Relaxed structures from a DFT study of B on Ge's site at the Lomer edge dislocation in Ge (Fd-3m)

They can include metastable forms and reference structures, such as a clean host or a free molecule. Learned potentials proposed many of the starting structures, and made any amorphous part.

The defect in the dipole's cell (BGe559, charge -1), relaxed in r2SCAN:
560
Lattice="19.962 -20.1924 -2.0262 19.9653 20.1924 1.9898 0 0 16.0607" pbc="T T T"
Ge 30.608 -4.613 -0.251
Ge 32.616 -6.25 -0.06
Ge 28.601 -6.249 -0.058
Ge 27.913 -0.63 -0.087
Ge 33.306 -0.629 -0.094
Ge 20.039 -18.039 -0.021
Ge 18.153 -16.564 -0.024
Ge 22.146 -16.592 -0.022
Ge 20.487 -12.273 -0.02
Ge 24.502 -12.266 -0.024
Ge 16.585 -12.213 -0.015
Ge 12.657 -12.09 -0.013
Ge 10.644 -10.765 -0.01
Ge 14.66 -10.766 -0.014
Ge 18.557 -10.794 -0.016
Ge 22.497 -10.82 -0.023
Ge 26.57 -10.839 -0.027
Ge 8.646 -6.772 -0.008
Ge 12.642 -6.771 -0.012
Ge 16.52 -6.607 -0.014
Ge 20.399 -6.489 -0.02
Ge 24.437 -6.443 -0.026
Ge 10.643 -5.474 -0.01
Ge 6.781 -5.264 -0.008
Ge 14.507 -5.265 -0.012
Ge 18.358 -5.057 -0.017
Ge 22.342 -5.033 -0.022
Ge 26.415 -4.952 -0.039
Ge 34.8 -4.953 -0.046
Ge 9.398 -1.309 -0.01
Ge 11.892 -1.309 -0.011
Ge 5.63 -0.821 -0.005
Ge 15.659 -0.82 -0.016
Ge 1.592 -0.747 -0.004
Ge 19.698 -0.747 -0.019
Ge 23.75 -0.698 -0.028
Ge 37.468 -0.697 -0.043
Ge 30.609 -3.248 1.913
Ge 19.677 -19.445 1.989
Ge 22.332 -15.156 1.986
Ge 18.347 -15.141 1.985
Ge 20.386 -13.703 1.986
Ge 24.423 -13.735 1.983
Ge 16.514 -13.585 1.993
Ge 10.644 -9.429 1.998
Ge 14.661 -9.426 1.994
Ge 18.56 -9.398 1.991
Ge 22.503 -9.366 1.985
Ge 26.585 -9.32 1.971
Ge 30.608 -9.318 1.974
Ge 8.631 -8.104 1.999
Ge 12.656 -8.103 1.996
Ge 16.586 -7.98 1.993
Ge 20.49 -7.918 1.988
Ge 24.504 -7.912 1.98
Ge 28.599 -7.788 1.953
Ge 10.644 -4.172 1.998
Ge 6.869 -3.902 1.999
Ge 14.422 -3.902 1.995
Ge 18.176 -3.639 1.99
Ge 22.163 -3.598 1.985
Ge 26.286 -3.493 1.973
Ge 34.932 -3.493 1.966
Ge 8.872 -2.597 1.998
Ge 12.417 -2.599 1.997
Ge 5.188 -2.219 2.003
Ge 16.101 -2.218 1.992
Ge 20.055 -2.155 1.989
Ge 24.083 -2.113 1.984
Ge 37.133 -2.113 1.968
Ge 28.262 -1.97 1.975
Ge 32.954 -1.97 1.968
Ge 8.272 1.973 2.001
Ge 13.018 1.973 1.994
Ge 4.1 2.113 2.004
Ge 17.19 2.114 1.99
Ge 21.214 2.153 1.985
Ge 25.178 2.196 1.967
Ge 36.04 2.197 1.957
Ge 28.835 2.591 1.975
Ge 32.383 2.588 1.975
Ge 10.644 3.243 1.997
Ge 6.3 3.498 2.001
Ge 14.989 3.498 1.994
Ge 19.106 3.602 1.99
Ge 23.099 3.628 1.982
Ge 26.836 3.9 1.98
Ge 34.38 3.9 1.976
Ge 30.609 4.164 1.975
Ge 8.622 7.836 1.998
Ge 12.67 7.836 1.996
Ge 16.751 7.926 1.993
Ge 20.767 7.92 1.987
Ge 24.668 7.98 1.983
Ge 28.597 8.102 1.981
Ge 10.645 9.348 1.994
Ge 14.682 9.354 1.993
Ge 18.755 9.372 1.991
Ge 22.695 9.4 1.985
Ge 26.593 9.425 1.983
Ge 24.734 13.585 1.983
Ge 16.818 13.749 1.991
Ge 20.854 13.704 1.988
Ge 22.895 15.135 1.986
Ge 18.911 15.16 1.988
Ge 20.043 -18.037 3.997
Ge 18.163 -16.554 3.997
Ge 22.149 -16.59 3.995
Ge 20.486 -12.275 3.996
Ge 24.505 -12.262 3.988
Ge 16.585 -12.214 4.001
Ge 12.656 -12.093 4.003
Ge 10.644 -10.767 4.005
Ge 14.659 -10.768 4.001
Ge 18.557 -10.794 3.999
Ge 22.497 -10.82 3.992
Ge 26.575 -10.831 3.982
Ge 8.646 -6.773 4.007
Ge 12.642 -6.772 4.003
Ge 16.519 -6.608 4.001
Ge 20.396 -6.49 3.995
Ge 24.432 -6.447 3.99
Ge 28.563 -6.3 3.982
Ge 32.655 -6.3 3.98
Ge 10.643 -5.474 4.005
Ge 6.782 -5.264 4.007
Ge 14.507 -5.265 4.003
Ge 18.356 -5.057 3.998
Ge 22.337 -5.032 3.994
Ge 26.404 -4.95 3.986
Ge 34.812 -4.95 3.978
Ge 30.608 -4.766 3.956
Ge 9.398 -1.309 4.006
Ge 11.891 -1.309 4.005
Ge 5.633 -0.821 4.011
Ge 15.655 -0.82 3.999
Ge 1.6 -0.746 4.012
Ge 19.69 -0.746 3.997
Ge 23.733 -0.697 3.992
Ge 37.485 -0.695 3.977
Ge 27.836 -0.561 3.985
Ge 33.382 -0.561 3.978
Ge 7.863 0.557 4.009
Ge 13.425 0.558 4.002
Ge 3.757 0.695 4.012
Ge 17.532 0.696 3.998
Ge 21.575 0.747 3.994
Ge 25.611 0.818 3.991
Ge 35.607 0.819 3.979
Ge 29.363 1.31 3.988
Ge 31.854 1.31 3.987
Ge 10.645 4.781 4.005
Ge 6.435 4.962 4.008
Ge 14.856 4.962 4.001
Ge 18.921 5.037 3.997
Ge 22.906 5.051 3.99
Ge 26.748 5.262 3.988
Ge 34.47 5.262 3.984
Ge 30.61 5.469 3.982
Ge 8.593 6.315 4.005
Ge 12.696 6.315 4.003
Ge 16.828 6.458 4
Ge 20.866 6.49 3.995
Ge 24.737 6.608 3.99
Ge 28.613 6.769 3.987
Ge 32.605 6.77 3.983
Ge 18.751 10.826 3.998
Ge 22.693 10.796 3.992
Ge 26.592 10.765 3.991
Ge 14.67 10.872 3.992
Ge 24.667 12.213 3.991
Ge 16.749 12.28 3.997
Ge 20.763 12.275 3.995
Ge 12.655 12.403 3.978
Ge 19.091 16.595 3.996
Ge 23.079 16.553 3.994
Ge 21.199 18.037 3.994
Ge 19.676 -19.446 6.005
Ge 22.334 -15.153 6.003
Ge 18.347 -15.141 6.01
Ge 20.387 -13.702 6.005
Ge 24.427 -13.729 5.999
Ge 16.515 -13.584 6.01
Ge 10.644 -9.429 6.012
Ge 14.661 -9.426 6.009
Ge 18.56 -9.398 6.007
Ge 22.501 -9.367 6
Ge 26.575 -9.334 5.997
Ge 30.608 -9.327 5.995
Ge 8.631 -8.104 6.014
Ge 12.656 -8.103 6.011
Ge 16.586 -7.98 6.008
Ge 20.488 -7.918 6.004
Ge 24.502 -7.914 5.999
Ge 28.585 -7.815 5.996
Ge 10.644 -4.172 6.013
Ge 6.869 -3.903 6.015
Ge 14.421 -3.903 6.011
Ge 18.174 -3.639 6.005
Ge 22.158 -3.599 6.002
Ge 26.273 -3.494 5.998
Ge 34.945 -3.494 5.991
Ge 30.609 -3.242 5.995
Ge 8.872 -2.597 6.013
Ge 12.417 -2.599 6.012
Ge 5.19 -2.219 6.018
Ge 16.099 -2.218 6.007
Ge 20.051 -2.154 6.005
Ge 24.074 -2.111 6.002
Ge 37.142 -2.11 5.987
Ge 28.243 -1.969 5.998
Ge 32.974 -1.969 5.991
Ge 8.273 1.974 6.017
Ge 13.017 1.974 6.01
Ge 4.103 2.114 6.02
Ge 17.188 2.115 6.006
Ge 21.21 2.155 6.003
Ge 25.161 2.214 6
Ge 36.057 2.215 5.989
Ge 28.838 2.6 5.995
Ge 32.38 2.598 5.995
Ge 10.644 3.245 6.013
Ge 6.301 3.5 6.016
Ge 14.987 3.499 6.01
Ge 19.103 3.604 6.006
Ge 23.088 3.639 6.003
Ge 26.834 3.903 5.997
Ge 34.382 3.903 5.993
Ge 30.609 4.174 5.995
Ge 8.622 7.837 6.012
Ge 12.67 7.837 6.01
Ge 16.748 7.93 6.005
Ge 20.768 7.918 6.003
Ge 24.667 7.979 5.999
Ge 28.598 8.099 5.997
Ge 10.645 9.349 6.008
Ge 14.678 9.361 6.003
Ge 18.756 9.372 6.006
Ge 22.695 9.4 6
Ge 26.594 9.423 5.998
Ge 24.735 13.585 5.998
Ge 16.824 13.745 6.007
Ge 20.857 13.703 6.004
Ge 22.897 15.135 6.001
Ge 18.916 15.161 6.004
Ge 20.039 -18.038 8.014
Ge 18.153 -16.564 8.018
Ge 22.146 -16.59 8.009
Ge 20.488 -12.272 8.013
Ge 24.505 -12.262 8.01
Ge 16.585 -12.213 8.017
Ge 12.657 -12.089 8.019
Ge 10.644 -10.765 8.021
Ge 14.66 -10.766 8.017
Ge 18.558 -10.793 8.015
Ge 22.498 -10.819 8.009
Ge 26.575 -10.831 8.012
Ge 8.646 -6.773 8.022
Ge 12.642 -6.772 8.018
Ge 16.519 -6.608 8.016
Ge 20.396 -6.49 8.011
Ge 24.432 -6.448 8.008
Ge 28.563 -6.3 8.009
Ge 32.655 -6.3 8.007
Ge 10.643 -5.475 8.02
Ge 6.782 -5.264 8.022
Ge 14.507 -5.265 8.018
Ge 18.356 -5.057 8.013
Ge 22.337 -5.032 8.011
Ge 26.404 -4.95 8.01
Ge 34.812 -4.95 8.003
Ge 30.608 -4.766 8.033
Ge 9.398 -1.309 8.021
Ge 11.891 -1.309 8.02
Ge 5.633 -0.821 8.026
Ge 15.655 -0.82 8.015
Ge 1.6 -0.746 8.028
Ge 19.69 -0.746 8.014
Ge 23.733 -0.697 8.012
Ge 37.485 -0.695 7.997
Ge 27.836 -0.561 8.011
Ge 33.382 -0.561 8.004
Ge 7.863 0.557 8.024
Ge 13.425 0.558 8.017
Ge 3.757 0.695 8.028
Ge 17.532 0.696 8.014
Ge 21.575 0.747 8.011
Ge 25.611 0.818 8.01
Ge 35.607 0.819 7.999
Ge 29.363 1.31 8.002
Ge 31.854 1.31 8.002
Ge 10.645 4.783 8.021
Ge 6.436 4.964 8.024
Ge 14.855 4.964 8.017
Ge 18.919 5.04 8.013
Ge 22.906 5.051 8.015
Ge 26.748 5.262 8.006
Ge 34.47 5.262 8.002
Ge 30.61 5.469 8.007
Ge 8.593 6.318 8.022
Ge 12.696 6.318 8.019
Ge 16.825 6.463 8.016
Ge 20.865 6.491 8.014
Ge 24.737 6.608 8.007
Ge 28.613 6.769 8.006
Ge 32.605 6.77 8.002
Ge 18.753 10.825 8.014
Ge 22.694 10.795 8.008
Ge 26.593 10.765 8.005
Ge 14.68 10.858 8.018
Ge 24.668 12.213 8.006
Ge 16.751 12.278 8.016
Ge 20.764 12.275 8.011
Ge 12.667 12.378 8.019
Ge 19.097 16.594 8.013
Ge 23.081 16.553 8.01
Ge 21.203 18.038 8.01
Ge 19.666 -19.448 10.021
Ge 22.331 -15.156 10.018
Ge 18.347 -15.14 10.022
Ge 20.387 -13.702 10.019
Ge 24.423 -13.735 10.014
Ge 16.514 -13.585 10.024
Ge 10.644 -9.428 10.028
Ge 14.662 -9.425 10.025
Ge 18.56 -9.398 10.023
Ge 22.503 -9.365 10.017
Ge 26.585 -9.32 10.023
Ge 30.608 -9.317 10.015
Ge 8.631 -8.104 10.03
Ge 12.656 -8.103 10.026
Ge 16.587 -7.979 10.024
Ge 20.49 -7.918 10.02
Ge 24.505 -7.912 10.019
Ge 28.599 -7.788 10.038
Ge 10.644 -4.172 10.028
Ge 6.869 -3.902 10.03
Ge 14.422 -3.902 10.026
Ge 18.176 -3.639 10.021
Ge 22.163 -3.598 10.019
Ge 26.286 -3.493 10.023
Ge 34.932 -3.493 10.016
Ge 8.872 -2.597 10.028
Ge 12.417 -2.599 10.028
Ge 5.188 -2.219 10.033
Ge 16.101 -2.218 10.023
Ge 20.055 -2.155 10.021
Ge 24.083 -2.113 10.021
Ge 37.133 -2.113 10.005
Ge 28.262 -1.97 10.022
Ge 32.955 -1.97 10.014
Ge 8.272 1.974 10.032
Ge 13.018 1.974 10.025
Ge 4.101 2.113 10.036
Ge 17.19 2.114 10.022
Ge 21.213 2.154 10.02
Ge 25.177 2.196 10.033
Ge 36.04 2.197 10.022
Ge 28.835 2.591 10.014
Ge 32.382 2.589 10.014
Ge 10.644 3.244 10.028
Ge 6.3 3.499 10.031
Ge 14.988 3.499 10.025
Ge 19.105 3.603 10.021
Ge 23.099 3.628 10.023
Ge 26.836 3.9 10.013
Ge 34.38 3.9 10.01
Ge 30.609 4.164 10.015
Ge 8.622 7.837 10.032
Ge 12.67 7.837 10.029
Ge 16.748 7.931 10.027
Ge 20.767 7.921 10.02
Ge 24.667 7.98 10.015
Ge 28.597 8.102 10.013
Ge 10.645 9.349 10.033
Ge 14.677 9.361 10.033
Ge 18.754 9.373 10.023
Ge 22.695 9.401 10.016
Ge 26.593 9.425 10.014
Ge 24.736 13.585 10.014
Ge 16.824 13.745 10.025
Ge 20.857 13.703 10.02
Ge 22.897 15.135 10.017
Ge 18.916 15.161 10.021
Ge 30.61 -3.248 10.076
Ge 20.039 -18.039 12.027
Ge 18.155 -16.562 12.027
Ge 22.145 -16.592 12.024
Ge 20.486 -12.273 12.027
Ge 24.502 -12.266 12.022
Ge 16.584 -12.213 12.031
Ge 12.656 -12.09 12.034
Ge 10.644 -10.765 12.036
Ge 14.66 -10.766 12.032
Ge 18.557 -10.794 12.03
Ge 22.497 -10.82 12.024
Ge 26.57 -10.839 12.021
Ge 8.646 -6.772 12.038
Ge 12.642 -6.771 12.034
Ge 16.52 -6.607 12.032
Ge 20.399 -6.489 12.027
Ge 24.438 -6.443 12.025
Ge 28.601 -6.249 12.05
Ge 32.617 -6.25 12.047
Ge 10.643 -5.474 12.036
Ge 6.781 -5.264 12.038
Ge 14.508 -5.265 12.034
Ge 18.358 -5.057 12.029
Ge 22.343 -5.033 12.027
Ge 26.416 -4.952 12.035
Ge 34.8 -4.952 12.028
Ge 9.398 -1.309 12.036
Ge 11.892 -1.309 12.035
Ge 5.63 -0.821 12.042
Ge 15.658 -0.82 12.03
Ge 1.592 -0.747 12.045
Ge 19.698 -0.747 12.03
Ge 23.75 -0.698 12.032
Ge 37.468 -0.697 12.016
Ge 7.861 0.556 12.039
Ge 13.427 0.557 12.032
Ge 3.752 0.694 12.043
Ge 17.536 0.695 12.029
Ge 21.585 0.744 12.026
Ge 25.655 0.784 12.041
Ge 35.563 0.785 12.03
Ge 29.365 1.301 12.02
Ge 31.851 1.3 12.02
Ge 10.645 4.781 12.036
Ge 6.435 4.962 12.04
Ge 14.856 4.962 12.033
Ge 18.922 5.037 12.028
Ge 22.906 5.052 12.026
Ge 26.749 5.262 12.021
Ge 34.469 5.262 12.017
Ge 30.61 5.471 12.019
Ge 8.593 6.315 12.038
Ge 12.696 6.315 12.036
Ge 16.829 6.458 12.031
Ge 20.866 6.49 12.028
Ge 24.738 6.608 12.022
Ge 28.613 6.77 12.02
Ge 32.605 6.771 12.016
Ge 18.751 10.827 12.031
Ge 22.693 10.796 12.024
Ge 26.592 10.766 12.021
Ge 14.67 10.872 12.044
Ge 24.667 12.214 12.022
Ge 16.748 12.28 12.036
Ge 20.763 12.275 12.027
Ge 19.092 16.595 12.03
Ge 23.079 16.553 12.025
Ge 21.199 18.037 12.026
Ge 27.912 -0.63 12.083
Ge 33.305 -0.63 12.076
Ge 12.655 12.404 12.061
Ge 30.609 -4.613 12.24
Ge 19.666 -19.449 14.033
Ge 22.331 -15.157 14.032
Ge 18.347 -15.14 14.034
Ge 20.387 -13.703 14.033
Ge 24.423 -13.735 14.029
Ge 16.514 -13.585 14.039
Ge 10.644 -9.428 14.043
Ge 14.661 -9.425 14.039
Ge 18.56 -9.398 14.037
Ge 22.502 -9.366 14.031
Ge 26.576 -9.334 14.028
Ge 30.608 -9.316 14.025
Ge 8.631 -8.104 14.045
Ge 12.656 -8.103 14.041
Ge 16.586 -7.979 14.039
Ge 20.489 -7.918 14.034
Ge 24.503 -7.915 14.029
Ge 28.581 -7.806 14.026
Ge 10.644 -4.172 14.043
Ge 6.866 -3.901 14.045
Ge 14.425 -3.902 14.041
Ge 18.185 -3.638 14.036
Ge 22.19 -3.595 14.032
Ge 26.373 -3.47 14.028
Ge 34.846 -3.47 14.022
B 30.613 -3.347 14.025
Ge 8.87 -2.597 14.043
Ge 12.419 -2.599 14.043
Ge 5.183 -2.22 14.048
Ge 16.106 -2.219 14.038
Ge 20.069 -2.157 14.036
Ge 24.125 -2.119 14.032
Ge 28.532 -2.139 14.028
Ge 32.685 -2.139 14.022
Ge 37.092 -2.118 14.017
Ge 8.272 1.973 14.046
Ge 13.018 1.973 14.04
Ge 17.19 2.113 14.036
Ge 21.214 2.153 14.033
Ge 25.173 2.199 14.031
Ge 36.044 2.2 14.02
Ge 28.837 2.594 14.025
Ge 32.38 2.592 14.025
Ge 10.644 3.243 14.043
Ge 6.299 3.498 14.046
Ge 14.989 3.498 14.04
Ge 19.106 3.601 14.036
Ge 23.097 3.63 14.033
Ge 26.836 3.899 14.027
Ge 34.38 3.899 14.023
Ge 30.609 4.168 14.025
Ge 8.622 7.836 14.046
Ge 12.67 7.836 14.043
Ge 16.751 7.926 14.038
Ge 20.768 7.92 14.034
Ge 24.668 7.98 14.029
Ge 28.598 8.102 14.027
Ge 10.645 9.348 14.047
Ge 14.682 9.354 14.042
Ge 18.755 9.372 14.037
Ge 22.696 9.4 14.031
Ge 26.593 9.425 14.029
Ge 24.734 13.586 14.029
Ge 16.818 13.75 14.042
Ge 20.854 13.704 14.035
Ge 22.895 15.135 14.032
Ge 18.911 15.161 14.037
Ge 4.1 2.113 14.05
Ge 13.427 0.557 16.047
Ge 17.536 0.695 16.043
Ge 21.586 0.744 16.039
Ge 25.655 0.784 16.02
Ge 35.563 0.785 16.009
Ge 29.366 1.301 16.03
Ge 31.851 1.301 16.03
Ge 14.856 4.961 16.047
Ge 18.922 5.037 16.043
Ge 22.906 5.052 16.038
Ge 26.749 5.262 16.033
Ge 34.469 5.262 16.029
Ge 30.61 5.471 16.032
Ge 12.697 6.314 16.049
Ge 16.829 6.457 16.046
Ge 20.866 6.49 16.042
Ge 24.738 6.608 16.036
Ge 28.613 6.77 16.034
Ge 32.605 6.771 16.031
Ge 18.752 10.826 16.045
Ge 22.694 10.796 16.038
Ge 26.592 10.766 16.036
Ge 14.678 10.859 16.048
Ge 24.667 12.213 16.037
Ge 16.75 12.278 16.046
Ge 20.763 12.275 16.041
Ge 12.672 12.387 16.05
Ge 19.065 16.598 16.043
Ge 23.069 16.554 16.04
Ge 21.184 18.036 16.04
Ge 7.861 0.556 16.054
Ge 3.752 0.693 16.057
Ge 10.645 4.781 16.051
Ge 6.435 4.962 16.054
Ge 8.592 6.314 16.052
